Relaxed surfaces of FeAl4N5 (I-4)

Miller indices refer to the conventional cell with roughly a = 7.0 Å, c = 4.4 Å. A slab's termination, or an adsorbate's site, needn't be the most stable one. Unless it was free, the lattice is the bulk crystal's, which may come from another functional.

A (121) slab (80 Al, 20 Fe and 100 N atoms), relaxed in r2SCAN with the first 40 atoms held:
200
Lattice="11.2236 0 0 -4.3189 14.957 0 0 0 24.978" pbc="T T F"
N 11.22 -0.001 12.179
N 8.254 0.766 12.162
N 5.131 1.531 12.159
N 2.139 2.189 12.154
N -0.862 2.989 12.239
N 7.335 3.738 12.179
N 4.368 4.505 12.162
N 1.246 5.27 12.159
N 9.477 5.928 12.154
N 6.476 6.728 12.239
N 3.449 7.478 12.179
N 0.483 8.244 12.162
N 8.584 9.009 12.159
N 5.591 9.667 12.154
N 2.59 10.467 12.239
N -0.437 11.217 12.179
N -3.403 11.984 12.162
N 4.698 12.749 12.159
N 1.706 13.407 12.154
N -1.296 14.207 12.239
Fe 6.471 0.248 12.814
Al 3.447 0.997 12.824
Al 0.427 1.734 12.813
Al 8.624 2.5 12.811
Al 5.616 3.241 12.808
Fe 2.586 3.987 12.814
Al -0.439 4.736 12.824
Al 7.765 5.473 12.813
Al 4.739 6.24 12.811
Al 1.731 6.98 12.808
Fe -1.3 7.727 12.814
Al 6.899 8.475 12.824
Al 3.879 9.212 12.813
Al 0.853 9.979 12.811
Al -2.155 10.719 12.808
Fe 6.038 11.466 12.814
Al 3.014 12.214 12.824
Al -0.007 12.951 12.813
Al -3.032 13.718 12.811
Al 5.183 14.459 12.808
N 3.421 1.005 7.222
N 0.414 1.786 7.215
N -0.462 4.762 7.213
N 6.873 8.484 7.222
N 3.866 9.265 7.215
N 2.99 12.241 7.213
N 8.527 2.418 7.345
N 5.726 3.119 7.337
N 2.66 4.114 7.341
N 4.636 6.169 7.334
N 0.755 9.897 7.345
N -2.045 10.597 7.337
N 6.112 11.592 7.341
N -3.135 13.648 7.334
N 6.551 0.375 7.351
N 7.76 5.514 7.365
N 1.851 6.858 7.356
N -1.22 7.854 7.351
N -0.012 12.993 7.365
N 5.303 14.336 7.356
Al 1.698 0.584 7.649
Al 0.787 3.51 7.647
Al 5.15 8.062 7.649
Al 4.239 10.989 7.647
Al 10.018 1.224 7.728
Al 3.888 2.666 7.733
Al 9.109 4.248 7.69
Al 0.023 6.406 7.744
Al 8.153 7.328 7.72
Al 2.246 8.702 7.728
Al 7.34 10.144 7.733
Al 1.337 11.726 7.69
Al 3.475 13.885 7.744
Al 0.382 14.807 7.72
Fe 6.937 1.98 7.756
Al 6.028 4.947 7.772
Fe 3.049 5.709 7.755
Fe -0.834 9.458 7.756
Al -1.743 12.425 7.772
Fe 6.502 13.188 7.755
N 1.69 0.521 9.639
N 0.914 3.514 9.64
N 9.012 4.272 9.629
N 8.265 7.249 9.647
N 5.142 7.999 9.639
N 4.366 10.993 9.64
N 1.241 11.75 9.629
N 0.494 14.728 9.647
N 9.909 1.196 9.652
N 6.914 1.99 9.657
N 3.884 2.742 9.666
N 6.021 4.924 9.657
N 3.029 5.73 9.66
N 0.004 6.482 9.672
N 2.138 8.675 9.652
N -0.857 9.469 9.657
N 7.337 10.22 9.666
N -1.75 12.402 9.657
N 6.482 13.209 9.66
N 3.456 13.96 9.672
Al 2.153 2.239 10.235
Al 1.271 5.23 10.248
Al -1.716 5.985 10.246
Al 5.605 9.718 10.235
Al 4.723 12.708 10.248
Al 1.737 13.463 10.246
Al 0.012 0.021 10.261
Al 8.215 0.72 10.255
Al 5.153 1.499 10.256
Fe -0.855 2.999 10.25
Al 7.341 3.753 10.271
Al 4.315 4.459 10.261
Fe 6.474 6.744 10.256
Al 3.465 7.499 10.261
Al 0.444 8.199 10.255
Al 8.606 8.977 10.256
Fe 2.597 10.477 10.25
Al -0.431 11.231 10.271
Al 7.768 11.937 10.261
Fe -1.297 14.222 10.256
N 3.45 1.004 14.749
N 0.491 1.774 14.737
N 8.576 2.559 14.728
N 5.559 3.106 14.679
N 7.847 5.527 14.723
N 4.709 6.293 14.715
N 1.675 6.836 14.688
N 6.903 8.483 14.749
N 3.943 9.252 14.737
N 0.805 10.037 14.728
N -2.212 10.584 14.679
N 0.076 13.006 14.723
N -3.062 13.772 14.715
N 5.128 14.315 14.688
N 6.481 0.264 14.82
N 2.584 3.996 14.827
N -0.429 4.729 14.763
N -1.29 7.742 14.82
N 6.036 11.475 14.827
N 3.024 12.207 14.763
Fe 9.877 1.108 15.228
Fe 6.028 4.846 15.228
Fe 2.106 8.587 15.228
Fe -1.743 12.324 15.228
Al 1.729 0.51 15.337
Al 6.913 2.013 15.334
Al 3.865 2.741 15.349
Al 0.856 3.472 15.335
Al 9.055 4.254 15.323
Al 3.055 5.744 15.288
Al -0.03 6.478 15.33
Al 8.19 7.237 15.322
Al 5.181 7.988 15.337
Al -0.858 9.492 15.334
Al 7.317 10.219 15.349
Al 4.308 10.951 15.335
Al 1.284 11.732 15.323
Al 6.508 13.223 15.288
Al 3.423 13.956 15.33
Al 0.418 14.716 15.322
N 1.672 0.441 17.281
N 4.061 2.916 17.275
N 0.823 3.542 17.348
N 9.042 4.18 17.303
N 3.059 5.792 17.313
N 0.136 6.563 17.323
N 8.156 7.315 17.256
N 5.124 7.919 17.281
N 7.513 10.395 17.275
N 4.275 11.021 17.348
N 1.271 11.658 17.303
N 6.511 13.271 17.313
N 3.588 14.042 17.323
N 0.385 14.793 17.256
N 6.902 2.037 17.371
N -0.869 9.516 17.371
Al 11.102 0.166 17.481
Al 8.367 0.884 17.51
Al 7.217 3.903 17.503
Al 4.557 4.681 17.476
Al 3.331 7.644 17.481
Al 0.596 8.363 17.51
Al -0.554 11.381 17.503
Al -3.214 12.159 17.476
Al 1.353 5.252 17.599
Al 4.805 12.73 17.599
Fe -1.692 6.021 17.658
Fe 1.76 13.499 17.658
Al 5.146 1.542 17.797
Fe 2.327 2.224 17.775
Al -0.869 3.021 17.812
Al 8.599 9.021 17.797
Fe 5.78 9.702 17.775
Al 2.583 10.499 17.812
Al 6.492 6.896 17.95
Al -1.279 14.375 17.95
N 9.957 1.341 18.291
N 6.125 5.149 18.284
N 2.186 8.819 18.291
N -1.646 12.628 18.284

A (120) slab (64 Al, 16 Fe and 80 N atoms), relaxed in r2SCAN:
160
Lattice="8.8032 0 0 0 15.5681 0 0 0 25.1322" pbc="T T F"
N 3.421 7.806 7.079
N 7.822 7.806 7.079
N 3.41 1.512 7.187
N 7.812 1.512 7.187
N 3.385 4.714 7.182
N 7.787 4.714 7.182
N 3.359 10.91 7.155
N 7.761 10.91 7.155
N 3.376 14.009 7.161
N 7.778 14.009 7.161
Al 4.262 6.252 7.313
Al 8.664 6.252 7.313
Al 4.234 9.374 7.323
Al 8.636 9.374 7.323
Al 4.226 12.455 7.336
Al 8.628 12.455 7.336
Al 4.272 15.531 7.337
Al 8.674 15.531 7.337
Fe 4.174 3.117 7.361
Fe 8.575 3.117 7.361
Al 2.214 1.566 8.634
Al 6.616 1.566 8.634
Al 2.217 4.649 8.644
Al 6.618 4.649 8.644
Fe 2.229 7.784 8.603
Fe 6.63 7.784 8.603
Al 2.218 10.905 8.626
Al 6.619 10.905 8.626
N 1.171 12.467 8.617
N 5.572 12.467 8.617
Al 2.224 14.025 8.627
Al 6.625 14.025 8.627
N 1.144 0.003 8.678
N 5.546 0.003 8.678
N 1.104 3.106 8.691
N 5.506 3.106 8.691
N 1.107 6.175 8.669
N 5.508 6.175 8.669
N 1.104 9.391 8.67
N 5.505 9.391 8.67
Al 0.015 0.004 10.244
Al 4.417 0.004 10.244
N 3.327 1.553 10.197
N 7.729 1.553 10.197
Al 4.375 3.123 10.228
Al 8.776 3.123 10.228
N 3.291 4.673 10.237
N 7.693 4.673 10.237
Al 0.006 6.214 10.242
Al 4.408 6.214 10.242
N 3.28 10.854 10.227
N 7.681 10.854 10.227
Fe 0.019 12.456 10.248
Fe 4.421 12.456 10.248
N 3.279 14.056 10.231
N 7.681 14.056 10.231
N 3.36 7.783 10.263
N 7.761 7.783 10.263
Al 0.024 9.341 10.25
Al 4.426 9.341 10.25
N 1.147 6.233 11.74
N 5.549 6.233 11.74
Fe 2.2 1.559 11.794
Fe 6.602 1.559 11.794
N 1.057 3.162 11.78
N 5.458 3.162 11.78
Al 2.203 4.668 11.781
Al 6.604 4.668 11.781
Al 2.214 7.792 11.769
Al 6.615 7.792 11.769
N 1.12 9.342 11.787
N 5.521 9.342 11.787
Al 2.217 10.886 11.785
Al 6.619 10.886 11.785
N 1.159 12.45 11.838
N 5.561 12.45 11.838
Al 2.223 14.014 11.796
Al 6.624 14.014 11.796
N 1.073 15.516 11.795
N 5.475 15.516 11.795
Fe -0.001 6.223 13.34
Fe 4.401 6.223 13.34
N 3.274 7.834 13.337
N 7.675 7.834 13.337
Al 0.022 9.336 13.337
Al 4.424 9.336 13.337
N 3.36 10.899 13.296
N 7.761 10.899 13.296
Al 0.016 12.463 13.349
Al 4.418 12.463 13.349
N 3.321 14.008 13.346
N 7.723 14.008 13.346
N 3.35 1.55 13.392
N 7.751 1.55 13.392
Al 0.003 3.114 13.351
Al 4.405 3.114 13.351
N 3.257 4.62 13.352
N 7.659 4.62 13.352
Al 0.014 15.559 13.364
Al 4.415 15.559 13.364
N 1.16 0.001 14.869
N 5.561 0.001 14.869
Al 2.209 1.57 14.89
Al 6.61 1.57 14.89
N 1.092 3.11 14.893
N 5.494 3.11 14.893
Al 2.175 4.659 14.904
Al 6.576 4.659 14.904
N 1.127 6.229 14.937
N 5.529 6.229 14.937
Al 2.215 7.779 14.889
Al 6.617 7.779 14.889
N 1.078 9.295 14.901
N 5.48 9.295 14.901
Fe 2.219 10.895 14.885
Fe 6.621 10.895 14.885
N 1.078 12.497 14.907
N 5.48 12.497 14.907
Al 2.225 14.01 14.883
Al 6.626 14.01 14.883
N 3.306 4.676 16.441
N 7.708 4.676 16.441
N 3.313 1.607 16.462
N 7.715 1.607 16.462
Al 0.02 3.136 16.487
Al 4.421 3.136 16.487
Al 0.013 6.219 16.499
Al 4.415 6.219 16.499
N 3.343 7.78 16.454
N 7.745 7.78 16.454
Al 0.022 9.327 16.505
Al 4.423 9.327 16.505
N 3.37 10.885 16.516
N 7.772 10.885 16.516
Al 0.016 12.446 16.508
Al 4.418 12.446 16.508
N 3.303 13.959 16.463
N 7.704 13.959 16.463
Fe 0.027 15.565 16.528
Fe 4.429 15.565 16.528
Al 2.065 1.534 17.816
Al 6.467 1.534 17.816
Fe 1.974 4.676 17.769
Fe 6.375 4.676 17.769
Al 2.07 7.824 17.797
Al 6.472 7.824 17.797
Al 2.025 10.899 17.797
Al 6.426 10.899 17.797
Al 2.033 13.978 17.81
Al 6.434 13.978 17.81
N 1.192 3.076 17.947
N 5.593 3.076 17.947
N 1.204 6.278 17.949
N 5.606 6.278 17.949
N 1.174 9.345 17.972
N 5.576 9.345 17.972
N 1.157 12.443 17.98
N 5.558 12.443 17.98
N 1.222 15.549 18.051
N 5.623 15.549 18.051

A (130) slab (80 Al, 20 Fe and 100 N atoms), relaxed in r2SCAN:
200
Lattice="8.8032 0 0 0 22.0166 0 0 0 25.1483" pbc="T T F"
Fe 0.933 0.748 6.963
Fe 7.542 11.77 6.969
N 2.653 1.628 7.213
N 0.458 12.658 7.214
N 8.052 1.494 7.313
N 5.848 12.484 7.323
Al 3.959 2.884 7.608
Al 1.767 13.906 7.609
N 3.351 4.576 7.708
N 7.844 4.62 7.719
N 1.166 15.604 7.704
N 5.63 15.612 7.722
Al 8.764 3.091 7.783
Al 6.551 14.087 7.789
Al 4.19 6.094 8.156
Al 8.635 6.156 8.176
N 3.345 7.661 8.214
N 7.776 7.718 8.206
Al 2 17.124 8.155
Al 6.423 17.146 8.175
N 1.162 18.706 8.206
N 5.553 18.69 8.208
Al 4.201 9.186 8.588
Al 2.054 20.187 8.641
Al 6.411 20.206 8.604
N 5.605 21.779 8.637
Al 6.67 1.233 8.655
Al 8.669 9.188 8.666
N 3.394 10.761 8.651
N 7.802 10.774 8.693
Al 4.461 12.233 8.664
N 1.183 21.774 8.692
N 5.414 2.713 8.838
N 3.213 13.719 8.845
Al 2.184 1.32 9.013
Al 8.796 12.336 9.014
Fe 6.563 4.337 9.133
Fe 4.353 15.347 9.14
N 1.102 2.862 9.225
N 7.694 13.865 9.23
Fe 2.222 4.431 9.273
Fe 0.025 15.428 9.255
N 1.086 6.005 9.52
N 5.501 5.961 9.467
N 3.292 16.975 9.477
N 7.696 17.003 9.507
Al 2.218 7.49 9.686
Al 6.607 7.484 9.653
Al 0.008 18.503 9.672
Al 4.414 18.486 9.664
N 5.568 9.034 9.85
N 1.194 9.055 9.92
N 7.767 20.047 9.881
N 3.392 20.059 9.882
Al 2.268 10.612 10.103
Al 6.574 10.603 10.121
Al 4.469 21.619 10.076
Al 8.774 21.614 10.139
N 7.708 1.131 10.337
N 5.5 12.129 10.347
N 3.353 1.102 10.421
N 1.158 12.117 10.423
Al 4.458 2.632 10.542
Al 2.26 13.642 10.549
Al 8.769 2.651 10.681
Al 6.56 13.653 10.684
N 7.7 4.186 10.837
N 5.497 15.192 10.842
N 3.401 4.167 10.864
N 1.195 15.175 10.858
Al 6.6 16.714 11.049
Al 4.442 5.723 11.056
Al 8.799 5.71 11.053
Al 2.235 16.731 11.058
N 7.676 7.227 11.237
N 1.077 18.225 11.243
N 5.475 18.226 11.244
N 3.281 7.21 11.255
Fe 0.023 8.803 11.518
Fe 4.411 8.806 11.463
Fe 2.212 19.818 11.472
Fe 6.622 19.805 11.502
N 3.278 10.386 11.72
N 7.681 10.401 11.674
N 1.067 21.406 11.698
N 5.491 21.398 11.685
Al 2.224 0.872 11.941
Al 6.628 0.878 11.876
Al 0.034 11.883 11.941
Al 4.417 11.882 11.886
N 1.159 2.423 12.132
N 5.568 2.437 12.057
N 3.368 13.446 12.067
N 7.758 13.428 12.129
Al 2.235 3.961 12.347
Al 0.032 14.97 12.343
Al 6.605 3.988 12.351
Al 4.403 14.996 12.357
N 1.12 5.483 12.559
N 5.521 5.524 12.591
N 3.318 16.533 12.595
N 7.719 16.49 12.557
Al 2.204 7.018 12.8
Al 6.636 7.045 12.804
Al 0.001 18.027 12.794
Al 4.433 18.054 12.808
N 5.561 8.583 13.019
N 3.356 19.595 13.022
N 1.166 8.57 13.094
N 7.77 19.577 13.085
Al 6.625 10.135 13.21
Al 4.435 21.141 13.21
Al 2.227 10.128 13.275
Al 0.015 21.141 13.265
N 7.68 0.621 13.431
N 3.279 0.605 13.477
N 1.09 11.626 13.466
N 5.469 11.617 13.453
Fe 4.425 2.204 13.633
Fe 2.221 13.218 13.649
Fe 0.01 2.2 13.688
Fe 6.614 13.205 13.679
N 3.274 3.779 13.914
N 7.682 3.796 13.896
N 1.073 14.797 13.907
N 5.478 14.798 13.908
Al 0.04 5.283 14.095
Al 4.398 5.296 14.098
Al 2.199 16.309 14.102
Al 6.636 16.292 14.093
N 3.298 6.82 14.314
N 7.803 6.84 14.287
N 1.095 17.831 14.309
N 5.597 17.848 14.293
Al 4.368 8.356 14.47
Al 2.159 19.37 14.467
Al 0.056 8.374 14.609
Al 6.662 19.381 14.602
N 7.755 9.904 14.73
N 5.56 20.906 14.728
N 3.306 9.875 14.813
N 1.098 20.894 14.804
Al 2.173 0.404 15.03
Al 6.67 0.394 15.048
Al 4.372 11.409 15.012
Al 0.067 11.404 15.075
N 5.595 1.951 15.231
N 1.166 1.972 15.301
N 3.365 12.976 15.27
N 7.794 12.964 15.269
Al 2.206 3.523 15.498
Al 6.62 3.517 15.465
Al 0.012 14.537 15.487
Al 4.41 14.52 15.479
N 5.488 5.001 15.631
N 3.294 16.02 15.644
N 1.099 5.045 15.684
N 7.693 16.048 15.674
Fe 6.624 6.576 15.878
N 5.504 8.145 15.926
Fe 4.426 17.596 15.896
N 3.293 19.158 15.921
Fe 2.161 6.67 16.018
Fe 8.755 17.676 16.011
Al 6.585 9.686 16.138
Al 4.395 20.687 16.137
N 1.012 8.293 16.313
N 7.615 19.304 16.306
N 3.4 0.232 16.458
N 7.795 0.246 16.5
Al 4.267 1.818 16.485
Al 2.269 9.773 16.496
N 1.203 11.244 16.514
N 5.585 11.249 16.46
Al 2.009 12.817 16.547
Al 6.456 12.836 16.51
Al 0.059 20.79 16.487
Al 8.602 1.82 16.563
N 3.374 3.289 16.945
N 7.747 3.345 16.937
N 1.152 14.333 16.943
N 5.564 14.318 16.945
Al 4.233 4.851 16.975
Al 8.591 4.912 16.995
Al 2.021 15.877 16.976
Al 6.401 15.899 16.996
N 3.442 6.386 17.432
N 7.752 6.431 17.443
Al 4.362 7.916 17.368
N 1.228 17.411 17.429
N 5.568 17.419 17.447
Al 2.15 18.936 17.362
Al 8.361 8.123 17.543
Al 6.169 19.117 17.542
N 3.65 9.513 17.837
N 1.447 20.539 17.828
N 7.055 9.378 17.938
N 4.859 20.365 17.937
Fe 5.335 10.259 18.188
Fe 3.141 21.254 18.182

A (211) slab (80 Al, 20 Fe and 100 N atoms), relaxed in r2SCAN with the first 80 atoms held:
200
Lattice="11.2236 0 0 4.3189 14.957 0 0 0 26.8496" pbc="T T F"
N 9.884 1.386 11.103
N 2.546 5.126 11.103
N 6.431 8.865 11.103
N 10.317 12.604 11.103
Al 8.199 0.542 11.228
Al 12.085 4.281 11.228
Al 4.747 8.02 11.228
Al 8.632 11.76 11.228
N 6.891 1.872 11.547
N 10.777 5.611 11.547
N 3.439 9.351 11.547
N 7.324 13.09 11.547
Al 5.179 1.09 11.721
Al 9.064 4.829 11.721
Al 12.95 8.569 11.721
Al 5.612 12.308 11.721
Al 2.153 1.654 12.241
N 3.89 2.401 12.154
Al 6.039 5.393 12.241
N 7.775 6.14 12.154
Al 9.924 9.132 12.241
N 11.661 9.879 12.154
Al 13.81 12.872 12.241
N 4.323 13.618 12.154
N 0.863 2.992 12.619
N 4.749 6.731 12.619
N 8.634 10.47 12.619
N 12.52 14.209 12.619
Al 10.369 2.199 12.742
Al 3.031 5.938 12.742
Al 6.916 9.677 12.742
Al 10.802 13.416 12.742
N 9.121 3.565 13.128
N 13.006 7.304 13.128
N 5.668 11.044 13.128
N 9.554 14.783 13.128
Fe 7.338 2.742 13.254
Fe 11.224 6.482 13.254
Fe 3.886 10.221 13.254
Fe 7.771 13.96 13.254
N 2.112 0.389 13.645
N 5.998 4.129 13.645
N 9.884 7.868 13.645
N 13.769 11.607 13.645
Al 4.313 3.284 13.77
Al 8.199 7.024 13.77
Al 12.085 10.763 13.77
Al 4.747 14.502 13.77
N 10.344 0.875 14.089
N 3.006 4.614 14.089
N 6.891 8.354 14.089
N 10.777 12.093 14.089
Al 8.631 0.093 14.263
Al 1.293 3.833 14.263
Al 5.179 7.572 14.263
Al 9.064 11.311 14.263
N 7.342 1.404 14.696
N 11.228 5.143 14.696
N 3.89 8.882 14.696
N 7.775 12.621 14.696
Al 5.605 0.657 14.783
Al 9.491 4.396 14.783
Al 13.377 8.136 14.783
Al 6.039 11.875 14.783
N 4.315 1.995 15.161
N 8.201 5.734 15.161
N 12.087 9.473 15.161
N 4.749 13.212 15.161
Al 2.597 1.202 15.284
Al 6.483 4.941 15.284
Al 10.369 8.68 15.284
Al 14.254 12.42 15.284
N 1.349 2.568 15.67
N 5.235 6.308 15.67
N 9.121 10.047 15.67
N 13.006 13.786 15.67
Fe 10.79 1.746 15.796
Fe 3.452 5.485 15.796
Fe 7.338 9.224 15.796
Fe 11.224 12.963 15.796
N 8.11 4.502 7.03
N 4.654 11.988 7.028
Al 2.795 0.146 7.413
Al 6.499 3.788 7.361
Al 10.565 7.624 7.413
Al 14.27 11.268 7.361
N 1.328 1.177 7.548
N 5.149 4.939 7.54
N 9.1 8.655 7.549
N 12.919 12.418 7.54
Al 10.914 0.56 7.853
Al 3.539 4.301 7.889
Al 7.46 8.042 7.853
Al 11.309 11.779 7.889
N 9.543 1.682 8.106
N 2.151 5.406 8.138
N 6.091 9.166 8.104
N 9.921 12.885 8.138
Fe 7.86 1.123 8.396
Fe 11.722 4.854 8.439
Fe 4.408 8.6 8.395
Fe 8.269 12.332 8.439
N 6.365 2.332 8.489
N 10.33 6.114 8.533
N 2.913 9.812 8.488
N 6.878 13.593 8.533
Al 8.653 5.268 8.619
Al 5.202 12.746 8.619
Al 4.7 1.494 8.659
Al 12.472 8.973 8.658
N 3.428 2.849 9.008
N 7.329 6.583 8.981
N 11.199 10.328 9.009
N 15.101 14.061 8.982
Al 1.712 2.092 9.123
Al 5.601 5.842 9.118
Al 9.484 9.57 9.123
Al 13.372 13.321 9.117
N 11.646 3.389 9.605
N 4.3 7.119 9.61
N 8.194 10.868 9.605
N 12.071 14.6 9.608
Al 9.884 2.643 9.669
Al 2.558 6.39 9.697
Al 6.431 10.122 9.668
Al 10.328 13.868 9.696
N 4.744 0.251 10.089
N 8.632 3.998 10.059
N 12.516 7.729 10.088
N 5.179 11.477 10.06
Al 6.915 3.183 10.184
Al 10.797 6.934 10.212
Al 3.462 10.661 10.183
Al 7.345 14.412 10.212
N 1.775 0.83 10.584
N 5.674 4.565 10.573
N 9.546 8.309 10.585
N 13.445 12.044 10.573
Fe 3.894 3.744 10.729
Fe 7.769 7.474 10.711
Fe 11.665 11.222 10.729
Fe 15.54 14.953 10.712
N 9.461 3.126 16.191
N 2.127 6.854 16.182
N 6.009 10.605 16.191
N 9.898 14.332 16.182
Al 7.778 2.289 16.292
Al 11.642 6.042 16.273
Al 4.325 9.767 16.292
Al 8.19 13.521 16.273
N 10.319 7.317 16.633
N 6.867 14.795 16.633
N 6.465 3.624 16.683
N 14.236 11.103 16.683
Al 8.613 6.566 16.81
Al 5.161 14.045 16.81
Al 4.737 2.793 16.864
Al 12.508 10.271 16.864
N 10.795 0.392 17.252
N 3.451 4.114 17.254
Al 5.639 7.122 17.327
N 7.342 7.87 17.252
N 11.222 11.592 17.254
Al 13.411 14.601 17.326
Al 1.734 3.363 17.385
Al 9.505 10.841 17.385
N 7.781 0.968 17.697
N 11.62 4.74 17.716
N 4.328 8.447 17.697
N 8.168 12.219 17.716
Al 6.056 0.22 17.877
Al 9.908 3.94 17.898
Al 2.603 7.699 17.877
Al 6.456 11.418 17.898
N 4.741 1.458 18.131
N 8.51 5.183 18.081
N 12.512 8.937 18.131
N 5.058 12.661 18.081
Fe 3.063 0.79 18.315
Fe 6.904 4.513 18.344
Fe 10.834 8.269 18.315
Fe 14.675 11.992 18.344
N 5.616 5.749 18.588
N 13.387 13.226 18.588
Al 11.233 1.506 18.665
N 1.709 2.035 18.67
Al 3.889 5.206 18.662
Al 7.781 8.984 18.666
N 9.48 9.513 18.67
Al 11.66 12.684 18.662
Al 12.11 5.947 19.011
Al 8.658 13.426 19.011
Al 8.22 2.076 19.091
Al 4.767 9.555 19.091
N 9.91 2.589 19.178
N 2.608 6.338 19.182
N 6.457 10.067 19.178
N 10.38 13.816 19.182
N 6.94 3.33 19.471
N 3.488 10.809 19.47
